Relaxed point defects in SiC (R3m)

Each is one defect in a periodic cell, named by the atoms that it adds and removes. Nearby atoms may have rearranged, and its site needn't be the most stable one. Unless it was free, the lattice is the bulk crystal's, which may come from another functional.

Zn in place of one Si atom (C72Si71Zn, atomic moments summing to 1.2 μB), loosely relaxed in r2SCAN:
144
Lattice="-4.6186 -7.9996 0 4.6186 -7.9996 0 1.5395 0.8888 20.1373" pbc="T T T"
C 1.532 -13.334 1.864
C -0.008 -10.667 1.865
C 3.071 -10.667 1.865
C -1.549 -7.999 1.864
C 1.532 -7.999 1.865
C 4.611 -8 1.863
C -0.008 -5.334 1.861
C 3.071 -5.334 1.861
C 1.532 -2.666 1.861
Si -0.012 -12.445 2.494
Si -1.552 -9.778 2.494
Si 1.527 -9.778 2.495
Si -3.091 -7.111 2.497
Si -0.013 -7.111 2.495
Si 3.067 -7.111 2.495
Si -1.551 -4.445 2.494
Si 1.528 -4.445 2.492
Si -0.011 -1.778 2.495
C -0.019 -12.445 4.385
C -1.559 -9.779 4.385
C 1.521 -9.779 4.387
C -3.098 -7.112 4.386
C -0.019 -7.112 4.386
C 3.061 -7.112 4.386
C -1.558 -4.446 4.385
C 1.521 -4.445 4.383
C -0.019 -1.779 4.386
Si 1.524 -13.333 5.01
Si -0.015 -10.668 5.011
Si 3.065 -10.668 5.012
Si -1.554 -8.002 5.01
Si 1.525 -8 5.012
Si 4.604 -8.001 5.013
Si -0.014 -5.334 5.01
Si 3.064 -5.334 5.011
Si 1.525 -2.668 5.011
C 1.528 -13.333 6.894
C -0.011 -10.667 6.896
C 3.068 -10.667 6.898
C -1.55 -8.002 6.894
C 1.529 -8.001 6.898
C 4.608 -8.001 6.898
C -0.01 -5.334 6.894
C 3.068 -5.334 6.896
C 1.53 -2.668 6.896
Si -0.007 -14.222 7.525
Si -1.546 -11.556 7.526
Si 1.532 -11.556 7.526
Si -3.085 -8.891 7.524
Si -0.007 -8.89 7.526
Si 3.073 -8.889 7.527
Si -1.547 -6.223 7.518
Si 1.533 -6.222 7.524
Si -0.006 -3.557 7.524
C -0.003 -14.222 9.41
C -1.542 -11.556 9.412
C 1.537 -11.554 9.412
C -3.08 -8.891 9.409
C -0.001 -8.89 9.411
C 3.077 -8.889 9.414
C -1.542 -6.223 9.397
C 1.537 -6.222 9.41
C -0.001 -3.557 9.409
Si 0.002 -12.443 10.041
Si -1.536 -9.778 10.041
Si 1.542 -9.777 10.046
Si -3.075 -7.11 10.027
Si -0.002 -7.109 10.033
Si 3.079 -7.11 10.041
Si -1.538 -4.448 10.031
Si 1.541 -4.446 10.041
Si 0.003 -1.78 10.038
C 0.004 -12.442 11.929
C -1.533 -9.778 11.928
C 1.548 -9.774 11.934
C -3.065 -7.107 11.91
C -0.004 -7.106 11.911
C 3.081 -7.11 11.929
C -1.534 -4.455 11.911
C 1.544 -4.445 11.928
C 0.008 -1.782 11.925
Si 1.549 -13.332 12.545
Si 4.63 -7.999 12.534
Si 0.012 -10.663 12.559
Si 3.092 -10.673 12.551
Si -1.529 -7.998 12.551
Si 1.541 -7.992 12.564
Si 0.007 -5.335 12.556
Si 3.087 -5.333 12.558
Si 1.551 -2.668 12.557
C 1.554 -13.337 14.436
C 3.117 -10.803 14.405
C 0.014 -10.661 14.447
C -1.532 -7.998 14.438
C 1.442 -7.919 14.416
C 4.766 -7.933 14.39
C 0.01 -5.333 14.441
C 3.083 -5.33 14.445
C 1.554 -2.673 14.444
Si 1.551 -11.548 15.081
Si 0.014 -8.875 15.072
Zn 3.053 -8.897 15.052
Si -1.519 -6.223 15.073
Si 1.535 -6.221 15.069
Si 4.615 -6.209 15.084
Si 0.018 -3.573 15.071
Si 3.097 -3.554 15.075
Si 1.567 -0.902 15.078
C 1.553 -11.556 16.971
C 0.011 -8.886 16.969
C -1.525 -6.222 16.969
C 1.551 -6.216 16.969
C 4.632 -6.217 16.971
C 0.019 -3.559 16.969
C 3.096 -3.554 16.969
C 1.558 -0.892 16.97
C 3.089 -8.887 17.134
Si 1.552 -13.333 17.595
Si 0.01 -10.663 17.596
Si 3.093 -10.686 17.601
Si -1.529 -7.998 17.595
Si 1.531 -7.986 17.6
Si 4.647 -7.991 17.6
Si 0.01 -5.333 17.596
Si 3.085 -5.331 17.597
Si 1.55 -2.669 17.596
C 1.545 -13.333 19.484
C 0.005 -10.666 19.483
C 3.084 -10.67 19.499
C -1.535 -7.998 19.484
C 1.54 -7.997 19.498
C 4.626 -7.998 19.497
C 0.004 -5.333 19.485
C 3.084 -5.332 19.484
C 1.545 -2.666 19.484
Si 0 -12.443 20.112
Si -1.539 -9.777 20.112
Si 1.537 -9.778 20.115
Si -3.075 -7.108 20.115
Si -0.005 -7.108 20.116
Si 3.078 -7.108 20.115
Si -1.539 -4.45 20.116
Si 1.539 -4.445 20.112
Si 0.003 -1.78 20.116

Zn in place of one Si atom (C72Si71Zn, charge +1, atomic moments summing to 0.6 μB), loosely relaxed in r2SCAN:
144
Lattice="-4.6186 -7.9996 0 4.6186 -7.9996 0 1.5395 0.8888 20.1373" pbc="T T T"
C 1.533 -13.334 1.859
C -0.005 -10.668 1.861
C 3.073 -10.668 1.86
C -1.544 -8.003 1.858
C 1.534 -8.002 1.861
C 4.612 -8.002 1.859
C -0.005 -5.335 1.859
C 3.073 -5.334 1.861
C 1.535 -2.668 1.86
Si -0.011 -12.445 2.487
Si -1.548 -9.781 2.487
Si 1.53 -9.779 2.488
Si -3.088 -7.114 2.479
Si -0.009 -7.112 2.485
Si 3.068 -7.112 2.486
Si -1.548 -4.447 2.484
Si 1.53 -4.446 2.487
Si -0.009 -1.781 2.484
C -0.017 -12.446 4.383
C -1.554 -9.782 4.383
C 1.524 -9.78 4.384
C -3.093 -7.115 4.369
C -0.016 -7.114 4.381
C 3.062 -7.113 4.382
C -1.555 -4.449 4.379
C 1.523 -4.448 4.384
C -0.015 -1.782 4.379
Si 1.527 -13.339 4.988
Si -0.011 -10.669 5.006
Si 3.068 -10.672 4.994
Si -1.554 -8.002 4.994
Si 1.526 -8.002 5
Si 4.608 -8.003 4.984
Si -0.014 -5.337 5.002
Si 3.066 -5.335 5.002
Si 1.528 -2.67 5.002
C 1.534 -13.35 6.874
C -0.004 -10.668 6.9
C 3.079 -10.674 6.888
C -1.552 -7.999 6.88
C 1.532 -7.999 6.895
C 4.627 -7.995 6.875
C -0.008 -5.337 6.895
C 3.069 -5.333 6.896
C 1.534 -2.671 6.895
Si -0.009 -14.219 7.506
Si -1.54 -11.555 7.523
Si 1.536 -11.564 7.505
Si -3.081 -8.893 7.516
Si -0.007 -8.888 7.524
Si 3.073 -8.892 7.489
Si -1.546 -6.227 7.522
Si 1.534 -6.223 7.522
Si -0.001 -3.561 7.521
C 3.236 -8.815 9.345
C 0.016 -14.223 9.399
C 1.578 -11.697 9.362
C -1.538 -11.549 9.415
C -3.072 -8.88 9.405
C -0.099 -8.809 9.385
C -1.54 -6.225 9.409
C 1.533 -6.218 9.413
C 0.008 -3.561 9.41
Zn 1.494 -9.795 10.045
Si -0.016 -7.107 10.046
Si -1.525 -4.467 10.047
Si 1.545 -4.444 10.049
Si -0.014 -12.423 10.068
Si -1.535 -9.775 10.056
Si -3.067 -7.111 10.053
Si 3.047 -7.092 10.069
Si 0.022 -1.802 10.057
C 0.002 -12.442 11.94
C -1.542 -9.773 11.937
C -3.08 -7.109 11.932
C -0.005 -7.105 11.934
C 3.079 -7.108 11.938
C -1.536 -4.448 11.931
C 1.542 -4.443 11.933
C 0.003 -1.778 11.933
C 1.537 -9.774 12.099
Si 1.548 -13.333 12.569
Si -0.017 -10.669 12.586
Si 3.099 -10.68 12.569
Si -1.537 -7.994 12.571
Si 1.532 -7.976 12.58
Si 4.625 -7.999 12.567
Si 0.005 -5.331 12.568
Si 3.081 -5.328 12.574
Si 1.545 -2.667 12.57
C 1.547 -13.332 14.449
C 4.625 -7.999 14.447
C 0.008 -5.332 14.449
C 0.003 -10.666 14.471
C 3.087 -10.667 14.462
C -1.533 -7.998 14.451
C 1.544 -7.994 14.468
C 3.085 -5.332 14.452
C 1.547 -2.667 14.45
Si 1.55 -11.558 15.091
Si 0.006 -8.884 15.094
Si 3.091 -8.886 15.089
Si -1.529 -6.22 15.087
Si 1.549 -6.214 15.092
Si 4.63 -6.221 15.086
Si 0.015 -3.557 15.089
Si 3.084 -3.557 15.093
Si 1.549 -0.888 15.086
C 1.556 -11.554 16.978
C 0.015 -8.887 16.981
C 3.095 -8.887 16.977
C -1.523 -6.221 16.974
C 1.556 -6.22 16.977
C 4.635 -6.221 16.974
C 0.017 -3.554 16.975
C 3.094 -3.555 16.978
C 1.555 -0.888 16.974
Si 1.551 -13.333 17.602
Si 0.011 -10.666 17.604
Si 3.091 -10.666 17.603
Si -1.53 -7.998 17.603
Si 1.551 -7.998 17.604
Si 4.631 -7.998 17.602
Si 0.011 -5.332 17.604
Si 3.091 -5.333 17.604
Si 1.551 -2.665 17.603
C 1.545 -13.333 19.486
C 0.007 -10.666 19.487
C 3.085 -10.666 19.486
C -1.534 -8 19.486
C 1.546 -8 19.486
C 4.624 -8 19.485
C 0.005 -5.334 19.486
C 3.086 -5.334 19.487
C 1.545 -2.666 19.486
Si 0.001 -12.444 20.111
Si -1.538 -9.778 20.111
Si 1.541 -9.778 20.112
Si -3.079 -7.112 20.111
Si 0.002 -7.112 20.11
Si 3.081 -7.112 20.112
Si -1.539 -4.444 20.111
Si 1.541 -4.445 20.11
Si 0.001 -1.778 20.111

Zn in place of one Si atom (C72Si71Zn, charge -1, atomic moments summing to 0.6 μB), relaxed in r2SCAN:
144
Lattice="-4.6186 -7.9996 0 4.6186 -7.9996 0 1.5395 0.8888 20.1373" pbc="T T T"
C 1.537 -13.332 1.856
C -0.002 -10.666 1.858
C 3.076 -10.666 1.858
C -1.541 -8.001 1.855
C 1.537 -8.001 1.858
C 4.614 -8.001 1.855
C -0.002 -5.333 1.858
C 3.076 -5.333 1.859
C 1.537 -2.667 1.859
Si -0.008 -12.444 2.492
Si -1.546 -9.779 2.492
Si 1.532 -9.778 2.494
Si -3.087 -7.112 2.483
Si -0.007 -7.111 2.492
Si 3.071 -7.111 2.492
Si -1.546 -4.445 2.491
Si 1.532 -4.445 2.494
Si -0.007 -1.779 2.492
C -0.015 -12.445 4.379
C -1.554 -9.78 4.379
C 1.525 -9.779 4.382
C -3.095 -7.113 4.361
C -0.015 -7.112 4.378
C 3.063 -7.112 4.379
C -1.554 -4.447 4.378
C 1.524 -4.446 4.383
C -0.014 -1.781 4.379
Si 1.528 -13.341 5.001
Si -0.01 -10.667 5.018
Si 3.068 -10.67 5.012
Si -1.556 -7.998 5.003
Si 1.527 -8.001 5.015
Si 4.612 -7.999 5
Si -0.012 -5.336 5.014
Si 3.069 -5.334 5.013
Si 1.53 -2.667 5.014
C 1.53 -13.346 6.869
C -0.006 -10.666 6.894
C 3.073 -10.673 6.889
C -1.556 -7.997 6.869
C 1.53 -8 6.892
C 4.619 -7.997 6.873
C -0.008 -5.336 6.897
C 3.07 -5.334 6.896
C 1.533 -2.669 6.896
Si -0.001 -14.224 7.518
Si -1.537 -11.553 7.532
Si 1.537 -11.57 7.526
Si -3.081 -8.886 7.523
Si -0.017 -8.881 7.539
Si 3.078 -8.891 7.508
Si -1.549 -6.227 7.528
Si 1.536 -6.227 7.532
Si -0.004 -3.557 7.531
C 3.217 -8.823 9.346
C 0.002 -14.227 9.408
C 1.564 -11.681 9.353
C -1.537 -11.552 9.416
C -3.081 -8.89 9.411
C -0.099 -8.817 9.362
C -1.538 -6.222 9.413
C 1.533 -6.221 9.416
C 0.003 -3.563 9.414
Si 0.014 -12.43 10.042
Si -1.521 -9.759 10.033
Si -3.068 -7.113 10.039
Si -0.013 -7.128 10.033
Si -1.545 -4.453 10.034
Si 1.547 -4.444 10.043
Si 0.011 -1.79 10.046
Zn 1.496 -9.79 10.075
Si 3.064 -7.108 10.053
C 0.007 -12.437 11.934
C -1.529 -9.777 11.933
C -3.074 -7.11 11.931
C 0.007 -7.111 11.934
C 3.08 -7.111 11.939
C -1.533 -4.441 11.932
C 1.546 -4.444 11.933
C 0.004 -1.781 11.936
C 1.553 -9.773 12.079
Si 1.552 -13.327 12.552
Si 0.029 -10.651 12.571
Si 3.073 -10.659 12.574
Si -1.525 -8 12.552
Si 1.544 -8.017 12.576
Si 4.627 -8.001 12.553
Si 0.007 -5.335 12.553
Si 3.091 -5.33 12.555
Si 1.554 -2.663 12.554
C 1.553 -13.331 14.448
C -1.526 -7.999 14.449
C 4.632 -7.999 14.448
C 0.004 -10.671 14.471
C 3.107 -10.673 14.474
C 1.553 -7.984 14.475
C 0.015 -5.331 14.45
C 3.092 -5.331 14.45
C 1.554 -2.668 14.45
Si 1.558 -11.552 15.08
Si 0.019 -8.888 15.081
Si 3.094 -8.889 15.081
Si -1.521 -6.22 15.074
Si 1.557 -6.218 15.085
Si 4.635 -6.22 15.074
Si 0.02 -3.556 15.085
Si 3.096 -3.555 15.083
Si 1.557 -0.889 15.074
C 1.562 -11.555 16.978
C 0.022 -8.887 16.978
C 3.102 -8.887 16.978
C -1.517 -6.221 16.973
C 1.562 -6.217 16.981
C 4.64 -6.221 16.973
C 0.026 -3.556 16.981
C 3.099 -3.556 16.98
C 1.561 -0.888 16.973
Si 1.557 -13.332 17.595
Si 0.017 -10.666 17.597
Si 3.097 -10.666 17.596
Si -1.522 -7.999 17.595
Si 1.557 -7.998 17.597
Si 4.635 -7.999 17.596
Si 0.018 -5.332 17.599
Si 3.095 -5.332 17.599
Si 1.557 -2.667 17.599
C 1.55 -13.333 19.484
C 0.01 -10.666 19.486
C 3.09 -10.666 19.485
C -1.53 -7.999 19.484
C 1.551 -8 19.485
C 4.629 -7.999 19.484
C 0.01 -5.333 19.486
C 3.091 -5.333 19.486
C 1.55 -2.665 19.486
Si 0.006 -12.444 20.112
Si -1.534 -9.777 20.112
Si 1.546 -9.778 20.111
Si -3.074 -7.111 20.11
Si 0.006 -7.112 20.11
Si 3.085 -7.111 20.111
Si -1.534 -4.444 20.111
Si 1.546 -4.444 20.111
Si 0.006 -1.777 20.111

Zn in place of one Si atom (C72Si71Zn, charge +2), loosely relaxed in r2SCAN:
144
Lattice="-4.6186 -7.9996 0 4.6186 -7.9996 0 1.5395 0.8888 20.1373" pbc="T T T"
Si -4.582 -7.99 -0.001
C 1.54 -13.334 1.872
C -0.001 -10.668 1.864
C 3.081 -10.67 1.888
C -1.539 -8.002 1.87
C 1.542 -8.001 1.882
C 4.623 -8.001 1.895
C -0.001 -5.335 1.868
C 3.078 -5.332 1.867
C 1.541 -2.67 1.868
Si -0.005 -12.445 2.502
Si -1.543 -9.78 2.501
Si 1.53 -9.784 2.501
Si -3.075 -7.108 2.507
Si -0.012 -7.108 2.501
Si 3.075 -7.105 2.504
Si -1.543 -4.456 2.506
Si 1.534 -4.447 2.502
Si 0.003 -1.785 2.507
C -0.016 -12.444 4.39
C -1.554 -9.779 4.389
C 1.525 -9.778 4.395
C -3.094 -7.111 4.396
C -0.014 -7.112 4.39
C 3.064 -7.111 4.397
C -1.555 -4.445 4.392
C 1.524 -4.445 4.39
C -0.014 -1.779 4.397
Si 1.524 -13.332 5.015
Si -0.017 -10.669 5.014
Si 3.066 -10.669 5.016
Si -1.553 -8.004 5.014
Si 1.524 -8.001 5.016
Si 4.607 -8.001 5.017
Si -0.011 -5.333 5.016
Si 3.064 -5.331 5.015
Si 1.529 -2.67 5.016
C 1.529 -13.332 6.898
C -0.009 -10.664 6.897
C 3.069 -10.665 6.899
C -1.548 -7.998 6.897
C 1.53 -7.997 6.9
C 4.608 -7.999 6.9
C -0.01 -5.332 6.899
C 3.068 -5.332 6.899
C 1.53 -2.665 6.898
Si -0.01 -14.221 7.525
Si -1.549 -11.555 7.524
Si 1.529 -11.555 7.524
Si -3.089 -8.889 7.523
Si -0.01 -8.889 7.523
Si 3.069 -8.888 7.525
Si -1.55 -6.221 7.524
Si 1.529 -6.221 7.525
Si -0.009 -3.555 7.525
C -0.005 -14.219 9.408
C -1.545 -11.552 9.408
C 1.534 -11.553 9.407
C -3.083 -8.885 9.407
C -0.005 -8.886 9.408
C 3.074 -8.885 9.409
C -1.546 -6.22 9.407
C 1.535 -6.22 9.41
C -0.006 -3.552 9.408
Si -0.004 -12.441 10.034
Si -1.543 -9.775 10.033
Si 1.535 -9.775 10.032
Si -3.084 -7.109 10.034
Si -0.007 -7.108 10.032
Si 3.076 -7.108 10.034
Si -1.544 -4.443 10.031
Si 1.534 -4.441 10.032
Si -0.003 -1.775 10.032
C -0.003 -12.44 11.92
C -1.542 -9.774 11.922
C 1.538 -9.774 11.919
C -3.082 -7.108 11.923
C -0.006 -7.106 11.919
C 3.078 -7.107 11.922
C -1.542 -4.443 11.917
C 1.534 -4.44 11.917
C -0.002 -1.773 11.921
Si 1.539 -13.329 12.54
Si 0.001 -10.662 12.542
Si 3.08 -10.664 12.535
Si -1.542 -7.997 12.544
Si 1.537 -7.994 12.537
Si 4.618 -7.996 12.544
Si -0.002 -5.33 12.543
Si 3.076 -5.327 12.539
Si 1.539 -2.663 12.541
C 1.546 -13.33 14.433
C 0.002 -10.662 14.434
C 3.086 -10.673 14.425
C -1.538 -7.994 14.438
C 1.531 -7.987 14.422
C -0.002 -5.331 14.434
C 3.068 -5.323 14.422
C 1.54 -2.67 14.43
C 4.621 -7.995 14.45
Si 3.057 -8.891 15.042
Si 1.539 -11.55 15.055
Si 0.003 -8.887 15.061
Si -1.535 -6.219 15.07
Si 1.541 -6.215 15.06
Si 4.603 -6.197 15.06
Si 0.007 -3.556 15.063
Si 3.084 -3.55 15.064
Si 1.547 -0.901 15.075
C 2.952 -8.956 16.908
C 4.605 -6.064 16.926
C 1.674 -0.974 16.944
C 1.547 -11.547 16.952
C 0.017 -8.891 16.958
C -1.52 -6.222 16.968
C 1.552 -6.212 16.958
C 0.024 -3.558 16.962
C 3.101 -3.549 16.959
Si 1.579 -13.347 17.625
Si 0.009 -10.661 17.606
Si 3.133 -10.681 17.623
Si -1.518 -7.99 17.613
Si 1.541 -7.97 17.612
Zn 4.674 -7.986 17.596
Si 0.015 -5.331 17.6
Si 3.079 -5.308 17.606
Si 1.57 -2.676 17.604
C 1.553 -13.327 19.497
C 0.015 -10.665 19.486
C 3.093 -10.669 19.493
C -1.518 -8.003 19.495
C 1.549 -7.998 19.489
C 0.011 -5.333 19.486
C 3.089 -5.324 19.488
C 1.56 -2.675 19.49
C 4.644 -8 19.652
Si 0.005 -12.441 20.123
Si -1.528 -9.783 20.125
Si 1.546 -9.778 20.12
Si 0.01 -7.107 20.126
Si 3.071 -7.095 20.114
Si -1.525 -4.448 20.13
Si 1.544 -4.448 20.125
Si 0.02 -1.804 20.128

Zn in place of one Si atom (C152Si151Zn, charge -2), relaxed in r2SCAN:
304
Lattice="-10.7767 -7.9996 0 1.5395 -13.3327 0 -3.0791 -1.7777 20.1373" pbc="T T T"
C -7.694 -18.666 1.86
C -9.236 -16 1.861
C -6.16 -15.997 1.87
C -3.076 -15.999 1.866
C -7.696 -13.333 1.861
C -4.615 -13.334 1.86
C -1.536 -13.334 1.86
C -9.233 -10.666 1.861
C -6.154 -10.668 1.861
C -3.076 -10.668 1.861
C 0.003 -10.667 1.86
C -10.773 -7.999 1.86
C -7.694 -8 1.86
C -4.616 -8.007 1.87
C -1.538 -8 1.86
C -6.156 -5.334 1.866
C -3.075 -5.334 1.866
C 0.002 -5.333 1.86
C -1.531 -2.664 1.87
Si -9.234 -17.778 2.489
Si -6.155 -17.777 2.492
Si -7.697 -15.111 2.493
Si -4.616 -15.112 2.492
Si -1.536 -15.112 2.492
Si -9.235 -12.444 2.489
Si -6.155 -12.446 2.49
Si -3.076 -12.446 2.49
Si 0.003 -12.445 2.489
Si -10.772 -9.776 2.493
Si -7.694 -9.778 2.49
Si -4.615 -9.781 2.494
Si -1.537 -9.778 2.489
Si -9.233 -7.111 2.489
Si -6.155 -7.112 2.492
Si -3.078 -7.112 2.492
Si 0.001 -7.111 2.489
Si -4.616 -4.445 2.492
Si -1.537 -4.444 2.492
C -9.235 -17.778 4.385
C -6.156 -17.778 4.387
C -7.697 -15.111 4.387
C -4.616 -15.111 4.387
C -1.536 -15.11 4.388
C -9.235 -12.445 4.385
C -6.156 -12.446 4.385
C -3.076 -12.445 4.386
C 0.003 -12.445 4.385
C -10.771 -9.777 4.387
C -7.694 -9.778 4.385
C -4.616 -9.78 4.388
C -1.537 -9.778 4.385
C -9.234 -7.111 4.385
C -6.156 -7.112 4.387
C -3.077 -7.111 4.386
C 0.002 -7.111 4.385
C -4.616 -4.444 4.388
C -1.536 -4.444 4.387
Si -7.694 -18.666 5.012
Si -9.236 -16 5.012
Si -6.156 -16 5.012
Si -3.076 -15.999 5.013
Si -10.774 -13.333 5.012
Si -7.695 -13.334 5.011
Si -4.616 -13.334 5.013
Si -1.537 -13.333 5.013
Si -9.233 -10.667 5.012
Si -6.155 -10.668 5.012
Si -3.076 -10.667 5.013
Si 0.002 -10.667 5.011
Si -10.773 -7.999 5.012
Si -7.694 -8 5.013
Si -4.616 -8 5.012
Si -1.538 -7.999 5.011
Si -6.155 -5.334 5.013
Si -3.076 -5.333 5.012
Si -1.535 -2.666 5.012
C -7.695 -18.666 6.898
C -9.236 -16.001 6.897
C -6.156 -16 6.897
C -3.076 -15.999 6.898
C -10.774 -13.333 6.898
C -7.695 -13.336 6.896
C -4.616 -13.333 6.899
C -1.536 -13.333 6.899
C -9.233 -10.667 6.897
C -6.155 -10.668 6.898
C -3.076 -10.667 6.899
C 0.002 -10.667 6.897
C -10.773 -7.999 6.897
C -7.695 -8 6.898
C -4.616 -8 6.897
C -1.539 -7.999 6.896
C -6.156 -5.333 6.899
C -3.076 -5.332 6.898
C -1.533 -2.665 6.896
Si -9.234 -19.555 7.53
Si -10.778 -16.887 7.526
Si -7.695 -16.889 7.531
Si -4.616 -16.889 7.531
Si -9.235 -14.224 7.529
Si -6.155 -14.224 7.53
Si -3.076 -14.222 7.531
Si 0.005 -14.22 7.53
Si -10.772 -11.554 7.53
Si -7.694 -11.559 7.527
Si -4.616 -11.555 7.531
Si -1.536 -11.555 7.531
Si -9.234 -8.888 7.531
Si -6.155 -8.889 7.531
Si -3.078 -8.888 7.53
Si -7.695 -6.222 7.532
Si -4.616 -6.222 7.531
Si -1.538 -6.221 7.529
Si -3.073 -3.553 7.526
C -9.234 -19.554 9.411
C -10.781 -16.886 9.405
C -7.695 -16.889 9.411
C -4.616 -16.888 9.412
C -9.235 -14.224 9.413
C -6.155 -14.225 9.414
C -3.075 -14.222 9.414
C 0.006 -14.22 9.413
C -10.771 -11.555 9.413
C -7.693 -11.562 9.406
C -4.616 -11.556 9.415
C -1.537 -11.555 9.414
C -9.233 -8.888 9.411
C -6.155 -8.889 9.411
C -3.079 -8.887 9.413
C -7.695 -6.222 9.414
C -4.616 -6.221 9.412
C -1.538 -6.22 9.413
C -3.07 -3.551 9.405
Si -10.77 -20.441 10.048
Si -9.24 -17.774 10.041
Si -10.777 -15.111 10.045
Si -7.695 -15.114 10.048
Si -4.615 -15.114 10.049
Si -1.532 -15.109 10.046
Si -9.231 -12.447 10.046
Si -6.155 -12.447 10.046
Si -3.075 -12.444 10.048
Si -10.769 -9.775 10.048
Si -7.694 -9.784 10.042
Si -4.618 -9.776 10.048
Si -1.539 -9.775 10.046
Si -3.079 -7.108 10.048
Si -4.609 -4.44 10.041
Si -1.534 -4.441 10.045
Si -6.155 -17.779 10.056
Si -9.231 -7.109 10.056
Si -6.157 -7.109 10.056
C -10.771 -20.44 11.93
C -9.246 -17.769 11.906
C -6.154 -17.779 11.931
C -10.778 -15.109 11.927
C -7.695 -15.113 11.93
C -4.613 -15.113 11.93
C -1.531 -15.106 11.928
C -9.232 -12.448 11.928
C -6.152 -12.449 11.928
C -3.075 -12.444 11.931
C -10.77 -9.776 11.93
C -7.694 -9.791 11.907
C -4.618 -9.777 11.93
C -1.542 -9.776 11.928
C -9.231 -7.109 11.931
C -6.156 -7.109 11.931
C -3.077 -7.108 11.93
C -4.602 -4.436 11.907
C -1.532 -4.441 11.927
Si -10.772 -18.659 12.561
Si -7.705 -18.659 12.584
Si -9.237 -16.002 12.561
Si -6.154 -16.01 12.566
Si -3.07 -16.002 12.561
Si -10.772 -13.332 12.56
Si -7.692 -13.337 12.561
Si -4.613 -13.338 12.561
Si -1.53 -13.329 12.561
Si -12.308 -10.662 12.56
Si -9.228 -10.667 12.561
Si -6.159 -10.668 12.561
Si -3.08 -10.663 12.561
Si -10.763 -7.993 12.566
Si -7.693 -8.012 12.584
Si -4.624 -7.994 12.566
Si -1.54 -7.998 12.56
Si -6.143 -5.326 12.584
Si -3.076 -5.327 12.561
C -10.799 -18.663 14.445
C -7.813 -18.595 14.398
C -9.246 -15.974 14.446
C -6.153 -16.003 14.446
C -3.061 -15.976 14.445
C -10.772 -13.332 14.445
C -7.69 -13.335 14.445
C -4.608 -13.34 14.446
C -1.531 -13.324 14.446
C -12.311 -10.661 14.445
C -9.248 -10.688 14.446
C -6.142 -10.689 14.446
C -3.085 -10.666 14.446
C -7.693 -8.137 14.398
C -10.769 -7.996 14.446
C -4.618 -7.997 14.446
C -1.54 -8 14.445
C -6.034 -5.264 14.398
C -3.048 -5.333 14.446
Si -9.222 -19.531 15.062
Si -10.773 -16.887 15.07
Si -7.707 -16.907 15.062
Si -4.6 -16.908 15.062
Si -12.307 -14.221 15.073
Si -9.235 -14.216 15.073
Si -6.151 -14.233 15.073
Si -3.065 -14.219 15.073
Si -10.775 -11.558 15.072
Si -7.693 -11.554 15.07
Si -4.617 -11.564 15.073
Si -1.542 -11.547 15.073
Si -12.301 -8.879 15.073
Si -9.209 -8.889 15.062
Si -6.179 -8.889 15.062
Si -3.087 -8.883 15.073
Zn -7.694 -6.22 15.08
Si -4.625 -6.199 15.062
Si -3.074 -3.554 15.07
C -9.232 -19.55 16.969
C -10.773 -16.886 16.969
C -7.696 -16.89 16.968
C -4.612 -16.89 16.969
C -12.311 -14.221 16.971
C -9.233 -14.219 16.971
C -6.153 -14.222 16.97
C -3.072 -14.221 16.971
C -10.774 -11.555 16.971
C -7.694 -11.555 16.969
C -4.615 -11.557 16.971
C -1.537 -11.553 16.971
C -12.311 -8.886 16.97
C -9.23 -8.889 16.969
C -6.157 -8.889 16.969
C -3.076 -8.888 16.97
C -4.615 -6.218 16.969
C -3.074 -3.554 16.969
C -7.693 -6.221 17.118
Si -10.765 -18.667 17.587
Si -7.672 -18.678 17.599
Si -12.313 -16 17.589
Si -9.227 -16.004 17.587
Si -6.154 -16.01 17.581
Si -3.081 -16.005 17.587
Si -10.773 -13.332 17.591
Si -7.692 -13.332 17.589
Si -4.614 -13.334 17.589
Si -1.534 -13.331 17.589
Si -12.313 -10.665 17.589
Si -9.232 -10.658 17.587
Si -6.156 -10.658 17.587
Si -3.077 -10.665 17.589
Si -10.763 -7.993 17.581
Si -7.694 -7.974 17.599
Si -4.624 -7.994 17.582
Si -6.176 -5.345 17.599
Si -3.082 -5.335 17.587
C -12.311 -21.331 19.483
C -10.775 -18.664 19.484
C -7.709 -18.657 19.507
C -12.314 -15.999 19.483
C -9.236 -15.998 19.484
C -6.154 -16.001 19.482
C -3.072 -15.998 19.484
C -10.773 -13.332 19.484
C -7.693 -13.334 19.483
C -4.614 -13.334 19.483
C -12.312 -10.665 19.483
C -9.233 -10.669 19.484
C -6.155 -10.669 19.484
C -3.077 -10.666 19.483
C -10.771 -7.998 19.482
C -7.694 -8.017 19.507
C -4.617 -7.999 19.482
C -6.139 -5.324 19.507
C -3.073 -5.331 19.484
Si -10.769 -20.442 20.104
Si -12.314 -17.777 20.105
Si -9.236 -17.776 20.115
Si -6.155 -17.782 20.108
Si -10.774 -15.111 20.105
Si -7.693 -15.114 20.103
Si -4.616 -15.114 20.104
Si -12.313 -12.443 20.105
Si -9.233 -12.444 20.105
Si -6.154 -12.445 20.105
Si -3.076 -12.444 20.105
Si -10.771 -9.775 20.103
Si -7.694 -9.78 20.115
Si -4.618 -9.775 20.104
Si -9.23 -7.108 20.108
Si -6.159 -7.108 20.108
Si -3.079 -7.11 20.103
Si -4.613 -4.443 20.115
Si -3.076 -1.777 20.105
